Relaxed structures: P-3m1 SrZn2As2(0001) on Fd-3m Ge(111)

1 cell of SrZn2As2(0001) on 1 of Ge(111), with [1-210] along [10-1]; the film is strained by −4.8% and −4.8% in the plane and +3.0% along its normal. The learned potential PET-MAD placed the film on the substrate, for up to three pairs of terminations. DFT then relaxed up to 6 Å on each side of the interface, with the rest of the substrate held and the rest of the film rigid, and the same atoms of each slab alone.

The strained slab of P-3m1 SrZn2As2(0001) alone (8 As, 4 Sr and 8 Zn atoms), relaxed in r2SCAN+rVV10:
20
Lattice="4.0008 0 0 -2.0004 3.4648 0 0 0 40.96" pbc="T T F"
Zn -0.009 2.307 6.691
As 1.99 3.462 7.13
Sr 1.989 1.153 9.287
As -0.009 2.308 11.31
Zn 1.992 3.462 12.096
Zn -0.01 2.307 13.926
As 1.991 3.462 14.719
Sr 1.991 1.153 16.744
As -0.009 2.307 18.769
Zn 1.992 3.462 19.562
Zn -0.01 2.307 21.392
As 1.991 3.462 22.185
Sr 1.991 1.153 24.21
As -0.009 2.307 26.235
Zn 1.992 3.462 27.028
Zn -0.01 2.307 28.857
As 1.991 3.462 29.651
Sr 1.989 1.151 31.672
As -0.009 2.306 33.83
Zn 1.991 3.462 34.269
